Relaxed surfaces of Mg3B2I12 (P-3)

Miller indices refer to the conventional cell with roughly a = 7.2 Å, c = 14.7 Å. A slab's termination, or an adsorbate's site, needn't be the most stable one. Unless it was free, the lattice is the bulk crystal's, which may come from another functional.

A (0001) slab (2 B, 12 I and 3 Mg atoms), relaxed in r2SCAN with the first 7 atoms held:
17
Lattice="7.2359 0 0 -3.6179 6.2664 0 0 0 25.3386" pbc="T T F"
I 2.411 0.006 10.498
I 6.025 2.085 10.498
I 2.418 4.175 10.498
I 0.972 2.29 14.39
B 0 4.178 14.389
I -2.121 4.279 14.39
I 1.148 5.963 14.39
I 1.2 2.091 7.16
I -2.407 4.181 7.16
I 1.207 6.26 7.16
Mg 0 0 8.829
Mg 3.618 2.089 8.824
Mg 0 4.178 8.834
I 2.47 0.303 18.178
I 5.738 1.987 18.178
B 3.618 2.089 18.179
I 2.646 3.976 18.178

A (0001) slab (2 B, 12 I and 3 Mg atoms), relaxed in r2SCAN:
17
Lattice="7.2359 0 0 -3.6179 6.2664 0 0 0 25.4414" pbc="T T F"
I 2.47 0.302 7.16
I 5.739 1.988 7.16
B 3.618 2.089 7.155
I 2.644 3.976 7.16
I 1.2 2.092 11.052
I -2.407 4.181 11.052
I 1.206 6.26 11.052
Mg 0 0 12.721
Mg 3.618 2.089 12.715
Mg 0 4.178 12.726
I 2.412 0.006 14.39
I 6.024 2.086 14.39
I 2.417 4.175 14.39
I 0.974 2.29 18.281
B 0 4.178 18.287
I -2.121 4.278 18.281
I 1.148 5.964 18.281

A (11-26) slab (12 B, 72 I and 18 Mg atoms), relaxed in r2SCAN:
102
Lattice="12.5329 0 0 0 26.335 0 0 0 28.6843" pbc="T T F"
I 0.001 2.331 7.485
I 4.176 2.323 7.491
I 8.354 2.334 7.48
I 10.426 10.377 7.562
B 10.409 12.122 8.768
I 0.339 19.259 9.006
Mg 2.088 3.083 9.201
Mg 6.267 3.083 9.197
Mg 10.443 3.086 9.193
I 2.088 5.918 9.203
I 6.267 5.92 9.203
I 10.443 5.925 9.202
I 4.004 19.449 9.168
I 8.564 12.973 9.379
I 12.24 13.014 9.37
I 4.163 13.377 9.593
B 2.099 20.232 9.677
B 4.133 15.122 10.8
I 1.958 21.982 10.869
I 6.611 22.266 11.072
I 10.281 22.458 11.224
I 4.182 3 11.346
I 8.357 2.996 11.335
I 12.525 2.999 11.341
Mg -0.001 5.928 11.297
Mg 4.178 5.928 11.293
Mg 8.354 5.927 11.299
I 0.002 8.87 11.271
I 4.176 8.876 11.265
I 8.354 8.867 11.268
I 2.281 15.949 11.417
I 5.96 16.031 11.39
I 10.482 16.351 11.587
B 8.375 23.236 11.74
B 10.418 18.096 12.798
I 8.24 24.989 12.934
I 0.333 25.206 13.171
I 2.09 6 13.339
I 6.261 6.004 13.344
I 10.446 6.004 13.346
Mg 2.087 8.938 13.327
Mg 6.269 8.942 13.322
Mg 10.443 8.94 13.326
I 2.084 11.871 13.303
I 6.27 11.877 13.296
I 10.444 11.877 13.305
I 4.003 25.354 13.309
I 8.548 18.913 13.375
I 12.224 19.015 13.431
I 4.268 19.323 13.624
B 2.111 26.151 13.847
B 4.156 21.059 14.838
I 1.998 1.553 15.06
I 6.575 1.86 15.254
I 10.251 1.963 15.309
I 0.005 14.871 15.34
I 4.176 14.876 15.346
I 8.353 14.872 15.339
I 4.183 9.004 15.381
I 8.355 8.998 15.379
I 12.529 8.998 15.388
Mg 4.18 11.937 15.358
Mg 8.356 11.935 15.359
Mg 12.531 11.933 15.363
I 2.264 21.857 15.376
I 5.934 22.004 15.513
I 10.559 22.221 15.75
B 8.381 2.78 15.887
B 10.425 23.975 16.945
I 8.317 4.524 17.097
I 0.307 4.845 17.294
I 3.985 4.926 17.267
I 2.085 17.875 17.339
I 6.274 17.877 17.344
I 10.442 17.88 17.349
I 2.09 12 17.419
I 6.265 12.005 17.413
I 10.446 12.009 17.417
Mg 2.088 14.948 17.391
Mg 6.268 14.947 17.388
Mg 10.445 14.949 17.385
I 8.518 24.753 17.46
I 12.189 24.944 17.612
I 4.308 25.229 17.815
B 2.133 5.753 17.885
B 4.168 0.643 19.008
I 2.104 7.499 19.091
I 6.56 7.862 19.315
I 10.236 7.903 19.305
I 2.263 1.427 19.517
I -0.001 14.956 19.481
I 4.179 14.957 19.482
I 8.356 14.951 19.482
Mg 0 17.793 19.487
Mg 4.179 17.793 19.484
Mg 8.356 17.79 19.491
I 5.927 1.616 19.678
B 8.39 8.754 19.916
I 8.374 10.498 21.122
I 6.266 18.545 21.199
I 10.445 18.542 21.204
I 2.091 18.553 21.193

A (2-1-15) slab (10 B, 60 I and 15 Mg atoms), relaxed in r2SCAN:
85
Lattice="12.5329 0 0 6.2664 23.4424 0 0 0 26.8444" pbc="T T F"
I 4.352 5.091 7.118
I 12.804 9.597 8.44
I 8.358 16.069 8.407
I 12.532 16.066 8.411
I 16.711 16.059 8.416
B 4.178 3.452 8.458
I 3.943 9.491 8.45
I 2.26 2.764 9.045
I 16.71 19.923 9.029
B 14.613 8.716 9.113
I 8.356 19.934 9.074
I 12.535 19.931 9.068
I 5.925 2.512 9.212
Mg 6.269 18.061 9.197
Mg 10.445 18.064 9.205
Mg 14.621 18.058 9.196
I 10.578 2.188 9.383
I 2.028 7.07 10.446
I 10.227 6.603 10.624
I 6.555 6.763 10.6
I 6.264 13.182 10.622
I 10.446 13.179 10.62
I 14.625 13.185 10.624
B 10.459 0.607 10.797
Mg 8.355 15.145 11.194
Mg 12.537 15.147 11.199
Mg 4.176 15.152 11.204
B 8.349 5.866 11.291
I 14.827 23.336 11.419
I 18.502 23.198 11.58
I 10.551 23.012 11.782
I 6.273 17.129 11.866
I 10.443 17.115 11.872
I 14.618 17.135 11.869
I 8.27 4.242 12.653
I 4.18 10.304 12.845
I 8.356 10.303 12.837
I 12.53 10.304 12.844
I 12.818 3.995 12.921
I 3.959 3.892 13.044
B 10.457 21.41 13.165
Mg 6.266 12.275 13.422
Mg 10.443 12.273 13.422
Mg 14.623 12.277 13.423
B 2.076 3.14 13.679
I 8.573 20.659 13.8
I 12.248 20.556 13.923
I 4.177 14.247 14.008
I 8.352 14.247 14
I 12.536 14.246 14.001
I 16.796 20.309 14.191
I 2.09 7.435 14.972
I 6.26 7.422 14.978
I 10.447 7.415 14.976
I 1.982 1.538 15.062
I 6.564 1.352 15.264
I 10.239 1.214 15.426
Mg 8.356 9.398 15.64
Mg 12.529 9.403 15.646
B 16.717 18.684 15.553
Mg 4.178 9.405 15.65
B 8.34 0.501 16.047
I 6.269 11.368 16.222
I 10.441 11.365 16.22
I 14.62 11.371 16.224
I 5.978 17.787 16.245
I 14.838 17.947 16.22
I 10.504 17.481 16.398
I 14.487 22.362 17.462
Mg 2.088 6.486 17.639
Mg 6.264 6.489 17.647
Mg 10.445 6.492 17.649
I 6.608 22.038 17.632
B 10.452 15.834 17.732
I 4.177 4.616 17.77
I 8.355 4.627 17.815
I 12.53 4.619 17.776
I 10.273 21.787 17.8
I 4.175 8.481 18.438
I 8.354 8.492 18.429
I 12.534 8.484 18.434
I 12.261 14.954 18.405
I 8.59 15.059 18.394
B 8.355 21.098 18.387
I 8.181 19.46 19.726

A (01-13) slab (6 B, 36 I and 9 Mg atoms), relaxed in r2SCAN:
51
Lattice="7.2359 0 0 -3.6179 23.9943 0 0 0 27.3146" pbc="T T F"
I 2.169 3.982 7.181
I -0.934 17.403 7.789
I 5.928 6.102 8.392
Mg -0.004 3.678 8.769
B 0.01 18.895 8.964
I 2.127 18.998 9.057
I 5.065 2.199 9.441
I 4.642 13.553 9.489
Mg 3.617 4.731 9.6
I 2.378 7.523 9.732
I -1.169 20.28 10.059
I 1.417 14.868 10.663
B 3.535 14.942 10.654
I -1.219 9.257 11.045
Mg -0.001 6.615 11.085
I 1.304 3.884 11.211
I 2.673 22.309 11.646
I 4.558 16.4 11.809
I 4.858 5.491 12.275
Mg 3.615 8.162 12.328
I 2.409 10.852 12.365
B 3.642 23.807 12.796
I -1.472 23.885 12.859
I 1.124 18.414 13.428
I -1.21 12.486 13.641
I 1.21 7.152 13.674
Mg 0 9.819 13.657
I 6.111 1.225 13.886
I -2.146 19.748 14.455
B -0.024 19.826 14.518
I 4.827 8.787 14.949
Mg 3.62 11.477 14.987
I 2.377 14.148 15.04
I 2.678 3.239 15.506
I 0.945 21.324 15.669
I -1.304 15.755 16.104
Mg 0.001 13.024 16.23
I 1.219 10.381 16.27
B 3.701 4.697 16.66
I 5.818 4.771 16.651
I -2.449 23.353 17.256
I 4.857 12.116 17.583
Mg 3.619 14.908 17.715
I 2.594 6.086 17.825
I 2.171 17.44 17.874
I 5.109 0.641 18.258
B -0.01 0.744 18.35
Mg 0.004 15.961 18.546
I 1.308 13.536 18.922
I 0.934 2.236 19.525
I -2.169 15.657 20.134
